Relaxed surfaces of YCuO2 (P63/mmc)

Miller indices refer to the conventional cell with roughly a = 3.5 Å, c = 11.3 Å. A slab's termination, or an adsorbate's site, needn't be the most stable one. Unless it was free, the lattice is the bulk crystal's, which may come from another functional.

A (10-10) slab (6 Cu, 12 O and 6 Y atoms), relaxed in r2SCAN:
24
Lattice="3.5329 0 0 0 11.3301 0 0 0 23.4589" pbc="T T F"
O 0 6.693 7.774
Cu 0 8.498 7.796
O 0 10.302 7.774
Y 1.766 5.848 8.7
Y 1.766 11.147 8.7
O 0 1.027 9.683
Cu 0 2.833 9.748
O 0 4.638 9.683
O 1.766 6.693 10.728
Cu 1.766 8.498 10.721
O 1.766 10.302 10.728
Y 0 0 11.729
Y 0 5.665 11.729
O 1.766 1.028 12.731
Cu 1.766 2.833 12.738
O 1.766 4.637 12.731
Cu 0 8.498 13.711
O 0 6.692 13.776
O 0 10.303 13.776
Y 1.766 0.183 14.759
Y 1.766 5.482 14.759
O 0 1.028 15.685
Cu 0 2.833 15.663
O 0 4.637 15.685

A (10-10) slab with CO added as an adsorbate (1 C, 12 Cu, 25 O and 12 Y atoms), relaxed in r2SCAN with the first 26 atoms held:
50
Lattice="7.0658 0 0 0 11.3301 0 0 0 23.4589" pbc="T T F"
O 0 6.693 6.524
O 3.533 6.693 6.524
Cu 0 8.498 6.546
Cu 3.533 8.498 6.546
O 0 10.302 6.524
O 3.533 10.302 6.524
Y 1.766 5.848 7.45
Y 5.299 5.848 7.45
Y 1.766 11.147 7.45
Y 5.299 11.147 7.45
O 0 1.027 8.433
O 3.533 1.027 8.433
O 0 4.638 8.433
O 3.533 4.638 8.433
Cu 0 2.833 8.498
Cu 3.533 2.833 8.498
O 1.766 6.693 9.478
O 5.299 6.693 9.478
Cu 1.766 8.498 9.471
Cu 5.299 8.498 9.471
O 1.766 10.302 9.478
O 5.299 10.302 9.478
Y 0 0 10.479
Y 3.533 0 10.479
Y 0 5.665 10.479
Y 3.533 5.665 10.479
O 5.299 1.03 11.463
O 1.766 1.053 11.475
Cu 5.299 2.832 11.461
Cu 1.766 2.87 11.523
O 5.299 4.631 11.465
O 1.766 4.685 11.528
O 3.593 6.724 12.475
O 7.004 6.724 12.475
Cu 0.125 8.519 12.549
Cu 3.407 8.519 12.549
O -0.001 10.327 12.54
O 3.532 10.327 12.541
Y 1.766 0.234 13.55
Y 5.299 0.246 13.51
Y 5.299 5.466 13.497
Y 1.766 5.664 13.545
C 1.765 8.387 14.165
O 3.542 1.117 14.405
O 7.056 1.117 14.405
Cu 0.016 2.92 14.403
Cu 3.516 2.92 14.403
O 0.029 4.723 14.442
O 3.503 4.723 14.442
O 1.765 9.331 14.86

A (10-10) slab with CO added as an adsorbate (1 C, 12 Cu, 25 O and 12 Y atoms), relaxed in r2SCAN with the first 26 atoms held:
50
Lattice="7.0658 0 0 0 11.3301 0 0 0 23.4589" pbc="T T F"
O 0 6.693 6.524
O 3.533 6.693 6.524
Cu 0 8.498 6.546
Cu 3.533 8.498 6.546
O 0 10.302 6.524
O 3.533 10.302 6.524
Y 1.766 5.848 7.45
Y 5.299 5.848 7.45
Y 1.766 11.147 7.45
Y 5.299 11.147 7.45
O 0 1.027 8.433
O 3.533 1.027 8.433
O 0 4.638 8.433
O 3.533 4.638 8.433
Cu 0 2.833 8.498
Cu 3.533 2.833 8.498
O 1.766 6.693 9.478
O 5.299 6.693 9.478
Cu 1.766 8.498 9.471
Cu 5.299 8.498 9.471
O 1.766 10.302 9.478
O 5.299 10.302 9.478
Y 0 0 10.479
Y 3.533 0 10.479
Y 0 5.665 10.479
Y 3.533 5.665 10.479
Cu 1.793 2.832 11.418
Cu 5.275 2.832 11.38
O 1.769 1.031 11.467
O 5.297 1.037 11.459
O 1.768 4.634 11.467
O 5.297 4.628 11.459
O 3.545 6.682 12.528
Cu 3.551 8.497 12.465
Cu 7.044 8.497 12.486
O 3.545 10.313 12.528
O 7.05 6.685 12.552
O 7.05 10.31 12.552
Y 1.752 0.193 13.498
Y 5.318 0.25 13.51
Y 5.318 5.414 13.51
Y 1.752 5.471 13.498
O 0.011 1.205 14.295
O 0.012 4.459 14.294
O 3.517 1.033 14.46
Cu 3.431 2.832 14.489
O 3.517 4.632 14.46
Cu 0.558 2.832 15.214
C 1.379 2.833 16.784
O 1.91 2.832 17.796

A (10-10) slab with CO added as an adsorbate (1 C, 12 Cu, 25 O and 12 Y atoms), relaxed in r2SCAN with the first 26 atoms held:
50
Lattice="7.0658 0 0 0 11.3301 0 0 0 23.4589" pbc="T T F"
O 0 6.693 6.524
O 3.533 6.693 6.524
Cu 0 8.498 6.546
Cu 3.533 8.498 6.546
O 0 10.302 6.524
O 3.533 10.302 6.524
Y 1.766 5.848 7.45
Y 5.299 5.848 7.45
Y 1.766 11.147 7.45
Y 5.299 11.147 7.45
O 0 1.027 8.433
O 3.533 1.027 8.433
O 0 4.638 8.433
O 3.533 4.638 8.433
Cu 0 2.833 8.498
Cu 3.533 2.833 8.498
O 1.766 6.693 9.478
O 5.299 6.693 9.478
Cu 1.766 8.498 9.471
Cu 5.299 8.498 9.471
O 1.766 10.302 9.478
O 5.299 10.302 9.478
Y 0 0 10.479
Y 3.533 0 10.479
Y 0 5.665 10.479
Y 3.533 5.665 10.479
O 1.766 1.035 11.478
O 5.299 1.025 11.482
Cu 1.767 2.842 11.479
Cu 5.299 2.829 11.48
O 1.767 4.646 11.478
O 5.299 4.631 11.477
O 3.55 6.695 12.527
O 7.049 6.694 12.526
Cu 3.543 8.5 12.466
Cu 7.055 8.5 12.466
O 0.001 10.306 12.53
O 3.532 10.306 12.53
Y 1.766 0.192 13.506
Y 5.299 0.185 13.511
Y 1.767 5.523 13.528
Y 5.299 5.471 13.503
O -0.001 1.031 14.44
O 3.533 1.028 14.441
Cu 0.003 2.835 14.428
Cu 3.53 2.833 14.426
O 0.003 4.638 14.448
O 3.53 4.635 14.444
C 1.7 6.656 16.008
O 1.645 6.836 17.117

A (10-10) slab with CO added as an adsorbate (1 C, 12 Cu, 25 O and 12 Y atoms), relaxed in r2SCAN with the first 26 atoms held:
50
Lattice="7.0658 0 0 0 11.3301 0 0 0 23.4589" pbc="T T F"
O 0 6.693 6.524
O 3.533 6.693 6.524
Cu 0 8.498 6.546
Cu 3.533 8.498 6.546
O 0 10.302 6.524
O 3.533 10.302 6.524
Y 1.766 5.848 7.45
Y 5.299 5.848 7.45
Y 1.766 11.147 7.45
Y 5.299 11.147 7.45
O 0 1.027 8.433
O 3.533 1.027 8.433
O 0 4.638 8.433
O 3.533 4.638 8.433
Cu 0 2.833 8.498
Cu 3.533 2.833 8.498
O 1.766 6.693 9.478
O 5.299 6.693 9.478
Cu 1.766 8.498 9.471
Cu 5.299 8.498 9.471
O 1.766 10.302 9.478
O 5.299 10.302 9.478
Y 0 0 10.479
Y 3.533 0 10.479
Y 0 5.665 10.479
Y 3.533 5.665 10.479
Cu 5.301 2.831 11.395
O 1.767 1.027 11.496
O 5.3 1.038 11.47
Cu 1.765 2.834 11.486
O 1.767 4.641 11.498
O 5.299 4.624 11.467
Cu 3.572 8.498 12.448
Cu 7.027 8.498 12.448
O 3.564 6.694 12.515
O 7.036 6.694 12.516
O 3.559 10.301 12.515
O 7.041 10.301 12.516
Y 1.767 0.113 13.503
Y 5.3 0.232 13.52
Y 5.3 5.426 13.52
Y 1.767 5.56 13.504
O 0.027 1.01 14.437
O 3.508 1.012 14.433
O 0.03 4.656 14.437
O 3.505 4.654 14.433
Cu 0.265 2.833 14.678
Cu 3.242 2.833 14.702
C 1.762 2.841 16.1
O 1.746 2.866 17.252

A (10-10) slab (12 Cu, 24 O and 12 Y atoms), relaxed in HSE06+D4 with the first 26 atoms held:
48
Lattice="7.0658 0 0 0 11.3301 0 0 0 23.4589" pbc="T T F"
O 0 6.693 6.524
O 3.533 6.693 6.524
Cu 0 8.498 6.546
Cu 3.533 8.498 6.546
O 0 10.302 6.524
O 3.533 10.302 6.524
Y 1.766 5.848 7.45
Y 5.299 5.848 7.45
Y 1.766 11.147 7.45
Y 5.299 11.147 7.45
O 0 1.027 8.433
O 3.533 1.027 8.433
O 0 4.638 8.433
O 3.533 4.638 8.433
Cu 0 2.833 8.498
Cu 3.533 2.833 8.498
O 1.766 6.693 9.478
O 5.299 6.693 9.478
Cu 1.766 8.498 9.471
Cu 5.299 8.498 9.471
O 1.766 10.302 9.478
O 5.299 10.302 9.478
Y 0 0 10.479
Y 3.533 0 10.479
Y 0 5.665 10.479
Y 3.533 5.665 10.479
Cu 1.766 2.833 11.45
Cu 5.299 2.833 11.45
O 1.766 1.025 11.461
O 5.299 1.025 11.461
O 1.766 4.64 11.461
O 5.299 4.64 11.461
O 0 6.688 12.504
O 3.533 6.688 12.504
Cu 0 8.498 12.45
Cu 3.533 8.498 12.45
O 0 10.307 12.504
O 3.533 10.307 12.504
Y 1.766 0.183 13.476
Y 5.299 0.183 13.476
Y 1.766 5.482 13.476
Y 5.299 5.482 13.476
O 0 1.023 14.383
O 3.533 1.023 14.383
Cu 0 2.833 14.408
Cu 3.533 2.833 14.408
O 0 4.642 14.383
O 3.533 4.642 14.383

A (10-10) slab with CO added as an adsorbate (1 C, 12 Cu, 25 O and 12 Y atoms), relaxed in HSE06+D4 with the first 26 atoms held:
50
Lattice="7.0658 0 0 0 11.3301 0 0 0 23.4589" pbc="T T F"
O 0 6.693 6.524
O 3.533 6.693 6.524
Cu 0 8.498 6.546
Cu 3.533 8.498 6.546
O 0 10.302 6.524
O 3.533 10.302 6.524
Y 1.766 5.848 7.45
Y 5.299 5.848 7.45
Y 1.766 11.147 7.45
Y 5.299 11.147 7.45
O 0 1.027 8.433
O 3.533 1.027 8.433
O 0 4.638 8.433
O 3.533 4.638 8.433
Cu 0 2.833 8.498
Cu 3.533 2.833 8.498
O 1.766 6.693 9.478
O 5.299 6.693 9.478
Cu 1.766 8.498 9.471
Cu 5.299 8.498 9.471
O 1.766 10.302 9.478
O 5.299 10.302 9.478
Y 0 0 10.479
Y 3.533 0 10.479
Y 0 5.665 10.479
Y 3.533 5.665 10.479
Cu 1.766 2.839 11.444
Cu 5.299 2.829 11.443
O 1.766 1.03 11.462
O 5.299 1.023 11.464
O 1.767 4.647 11.46
O 5.299 4.635 11.459
O 3.546 6.69 12.504
O 7.053 6.689 12.503
Cu 3.541 8.499 12.456
Cu 7.058 8.499 12.456
O 0.001 10.31 12.508
O 3.532 10.31 12.507
Y 1.766 0.186 13.473
Y 5.299 0.183 13.476
Y 1.767 5.515 13.488
Y 5.299 5.476 13.469
O 0 1.025 14.388
O 3.533 1.023 14.389
Cu 0.002 2.835 14.419
Cu 3.531 2.833 14.418
O 0.001 4.644 14.396
O 3.532 4.642 14.393
C 1.714 6.657 15.995
O 1.667 6.835 17.098
